Relaxed surfaces of YZn2 (Fd-3m)

Miller indices refer to the conventional cell with roughly a = 7.7 Å. A slab's termination, or an adsorbate's site, needn't be the most stable one. Unless it was free, the lattice is the bulk crystal's, which may come from another functional.

A (221) slab (32 Y and 64 Zn atoms), relaxed in r2SCAN+rVV10:
96
Lattice="5.3983 0 0 0 32.3897 0 0 0 25.4791" pbc="T T F"
Zn 0.002 3.75 7.843
Zn 2.697 3.75 7.843
Y 1.35 11.028 8.04
Y 1.35 27.13 8.112
Zn 1.35 6.076 8.383
Zn 1.35 14.018 8.422
Zn 1.35 30.133 8.423
Zn 1.35 22.317 8.539
Y 1.35 0.895 8.604
Y 1.35 17.147 8.707
Zn 0.023 8.274 8.948
Zn 2.676 8.274 8.948
Y 4.049 31.145 8.923
Y 4.049 15.052 8.955
Zn 2.708 24.424 9.04
Zn 5.389 24.424 9.04
Zn 4.049 2.149 9.433
Zn 4.049 18.402 9.478
Zn 4.049 10.402 9.586
Y 4.049 21.618 9.677
Zn 4.049 26.559 9.653
Y 4.049 5.667 9.755
Zn 2.707 12.601 10.211
Zn 5.39 12.601 10.211
Zn 2.707 28.747 10.239
Zn 5.391 28.747 10.239
Y 1.35 3.634 10.431
Y 1.35 19.866 10.49
Zn 1.35 31.036 10.831
Zn 1.35 6.817 10.942
Zn 1.35 14.853 10.86
Zn 1.35 22.975 11.031
Y 1.35 9.951 11.108
Y 1.35 26.108 11.222
Zn 2.713 0.875 11.346
Zn 5.384 0.875 11.346
Zn 2.723 17.073 11.394
Zn 5.374 17.073 11.394
Y 4.049 8.161 11.941
Y 4.049 24.264 11.916
Zn 4.049 3.159 11.969
Zn 4.049 19.333 12
Zn 4.049 11.264 12.147
Zn 4.049 27.441 12.195
Y 4.049 14.441 12.296
Y 4.049 30.631 12.292
Zn 0.004 5.433 12.721
Zn 2.695 5.433 12.721
Zn 2.703 21.558 12.758
Zn 5.394 21.558 12.758
Y 1.35 12.551 13.183
Y 1.35 28.75 13.187
Zn 1.35 15.727 13.332
Zn 1.35 31.94 13.284
Zn 1.35 7.659 13.479
Y 1.35 18.83 13.538
Zn 1.35 23.833 13.51
Y 1.35 2.728 13.563
Zn 0.024 9.919 14.085
Zn 2.675 9.919 14.085
Zn 0.014 26.116 14.133
Zn 2.685 26.116 14.133
Y 4.049 0.883 14.257
Zn 4.049 4.016 14.448
Y 4.049 17.04 14.371
Zn 4.049 20.175 14.537
Zn 4.049 12.139 14.619
Zn 4.049 28.346 14.649
Y 4.049 7.125 14.99
Y 4.049 23.358 15.048
Zn 0.007 30.634 15.24
Zn 2.692 30.634 15.24
Zn 0.008 14.391 15.268
Zn 2.691 14.391 15.268
Y 1.35 21.325 15.724
Zn 1.35 0.432 15.826
Y 1.35 5.374 15.802
Zn 1.35 16.589 15.894
Zn 1.35 8.589 16.001
Zn 1.35 24.842 16.047
Zn 0.009 2.567 16.44
Zn 2.69 2.567 16.44
Y 1.35 11.939 16.524
Zn 2.722 18.718 16.531
Zn 5.375 18.718 16.531
Y 1.35 28.236 16.556
Y 4.049 9.845 16.772
Zn 4.049 4.675 16.94
Y 4.049 26.097 16.875
Zn 4.049 12.973 17.057
Zn 4.049 20.916 17.096
Zn 4.049 29.249 17.056
Y 4.049 15.963 17.44
Y 4.049 32.251 17.367
Zn 2.701 23.242 17.637
Zn 5.396 23.242 17.637

A (211) slab (14 Y and 28 Zn atoms), relaxed in r2SCAN+rVV10 with the first 14 atoms held:
42
Lattice="5.3983 0 0 0 13.2231 0 0 0 26.2085" pbc="T T F"
Zn 0 11.019 11.546
Zn 2.699 11.019 11.546
Y 1.35 0.551 12.325
Zn 4.049 2.204 12.325
Y 1.35 3.857 12.325
Zn 1.35 8.815 12.325
Zn 0 6.612 13.104
Zn 2.699 6.612 13.104
Zn 4.049 4.408 13.883
Y 4.049 9.366 13.883
Zn 1.35 11.019 13.883
Y 4.049 12.672 13.883
Zn 0 2.204 14.663
Zn 2.699 2.204 14.663
Y 4.049 0.515 7.696
Zn 1.35 2.045 7.718
Y 4.049 3.857 7.66
Zn 0.024 6.491 8.588
Zn 2.676 6.491 8.588
Y 1.35 9.284 9.028
Zn 1.35 4.329 9.15
Zn 4.049 11.018 9.191
Y 1.35 12.617 9.297
Zn 2.719 2.191 9.987
Zn 5.378 2.191 9.987
Y 4.049 8.333 10.744
Y 4.049 4.958 10.8
Zn 1.35 6.676 10.842
Zn 4.049 13.215 10.769
Zn 4.049 6.61 15.334
Y 1.35 5.031 15.409
Zn 1.35 13.219 15.515
Y 1.35 8.366 15.557
Zn 2.711 11.052 16.154
Zn 5.386 11.052 16.154
Zn 4.049 8.845 16.94
Y 4.049 0.487 17.019
Zn 1.35 2.285 16.969
Y 4.049 3.84 17.065
Zn 2.774 6.673 17.689
Zn 5.324 6.673 17.689
Zn 1.35 4.615 18.249

A (211) slab (14 Y and 28 Zn atoms), relaxed in r2SCAN+rVV10 with the first 18 atoms held:
42
Lattice="5.3983 0 0 0 13.2231 0 0 0 25.4293" pbc="T T F"
Y 4.049 0.551 10.767
Zn 1.35 2.204 10.767
Y 4.049 3.857 10.767
Zn 4.049 8.815 10.767
Zn 0 6.612 11.546
Zn 2.699 6.612 11.546
Zn 1.35 4.408 12.325
Y 1.35 9.366 12.325
Zn 4.049 11.019 12.325
Y 1.35 12.672 12.325
Zn 0 2.204 13.104
Zn 2.699 2.204 13.104
Zn 4.049 0 13.883
Y 4.049 4.959 13.883
Zn 1.35 6.612 13.883
Y 4.049 8.264 13.883
Zn 0 11.019 14.663
Zn 2.699 11.019 14.663
Y 4.049 12.69 7.633
Y 4.049 9.344 7.688
Zn 1.35 10.893 7.717
Zn 4.049 4.194 7.932
Zn 0.028 2.123 8.487
Zn 2.672 2.123 8.487
Y 1.35 4.916 9.056
Zn 4.049 6.576 9.135
Zn 1.35 13.205 9.14
Y 1.35 8.25 9.316
Zn 2.717 11.025 9.985
Zn 5.38 11.025 9.985
Zn 4.049 2.182 15.32
Y 1.35 0.628 15.452
Y 1.35 3.966 15.529
Zn 1.35 8.812 15.495
Zn 2.708 6.666 16.153
Zn 5.39 6.666 16.153
Zn 4.049 4.513 16.93
Zn 1.35 11.097 16.929
Y 4.049 9.347 17.004
Y 4.049 12.687 17.055
Zn 2.754 2.334 17.63
Zn 5.344 2.334 17.63

A (531) slab (16 Y and 32 Zn atoms), relaxed in r2SCAN+rVV10 with the first 19 atoms held:
48
Lattice="9.3501 0 0 -1.5584 9.2193 0 0 0 25.6235" pbc="T T F"
Zn 7.792 1.317 10.876
Y 6.233 7.375 11.037
Zn 0.779 2.502 11.521
Zn 5.454 2.502 11.521
Zn 0 7.112 11.521
Y 3.117 6.849 12.005
Zn 3.117 3.688 12.167
Y 3.117 0.527 12.328
Zn 6.233 0.263 12.812
Zn 0.779 4.873 12.812
Zn 5.454 4.873 12.812
Y 0 0 13.296
Zn 7.792 6.058 13.457
Y 7.792 2.898 13.618
Zn 1.558 2.634 14.102
Zn 0.779 7.244 14.102
Zn 5.454 7.244 14.102
Y 4.675 2.371 14.586
Zn 3.117 8.429 14.747
Zn 3.332 9.199 7.888
Y 6.392 8.947 8.086
Y 6.231 2.634 8.532
Zn 6.226 5.872 8.538
Zn -0.07 2.388 9.021
Zn 3.94 6.996 9.014
Zn -0.81 7.033 9.088
Y 2.95 1.959 9.275
Zn 1.571 8.12 9.544
Y 1.558 5.047 9.623
Zn 4.593 4.666 10.154
Zn 0.784 0.127 10.253
Zn 5.491 0.177 10.35
Y 7.802 4.466 10.706
Y 3.12 5.281 14.836
Zn 6.225 5.047 15.26
Zn 2.315 0.373 15.429
Zn 7.009 0.349 15.526
Zn -0.02 1.577 15.967
Y -0.01 4.642 16.046
Y 7.889 7.657 16.242
Zn 2.325 2.698 16.589
Zn 6.969 2.704 16.621
Zn 1.671 7.293 16.649
Y 4.692 7.027 17.21
Zn 4.703 3.853 17.25
Y 4.513 0.804 17.455
Zn 2.512 5.008 17.663
Zn 6.887 5.047 17.761

A (331) slab (12 Y and 24 Zn atoms), relaxed in r2SCAN+rVV10 with the first 14 atoms held:
36
Lattice="5.3983 0 0 2.6991 11.7653 0 0 0 25.5897" pbc="T T F"
Y 4.049 6.502 10.934
Zn 4.049 11.456 11.153
Y 1.35 4.644 11.372
Zn 2.699 1.858 12.029
Zn 5.398 1.858 12.029
Zn 6.748 7.74 12.029
Y 6.748 10.836 12.685
Zn 4.049 4.025 12.904
Y 4.049 8.979 13.123
Zn 1.35 0.31 13.78
Zn 2.699 6.192 13.78
Zn 5.398 6.192 13.78
Y 1.35 3.406 14.437
Zn 6.748 8.36 14.656
Zn 4.049 3.016 7.882
Y 4.047 7.907 7.978
Zn 2.69 5.084 8.567
Zn 5.408 5.084 8.568
Zn 4.048 10.866 8.684
Y 1.35 2.233 9.062
Zn 6.748 7.149 9.402
Y 4.048 0.203 9.458
Zn 2.673 9.264 10.279
Zn 5.424 9.263 10.279
Zn 4.049 3.389 10.388
Y 4.049 1.52 14.885
Zn 2.703 10.519 15.516
Zn 5.396 10.519 15.517
Zn 4.049 4.701 15.626
Zn 1.35 0.829 16.396
Y 4.049 7.943 16.402
Y 1.351 5.803 16.62
Zn 6.748 8.905 17.149
Zn 2.69 2.953 17.151
Zn 5.409 2.952 17.152
Y 4.051 0.104 17.818
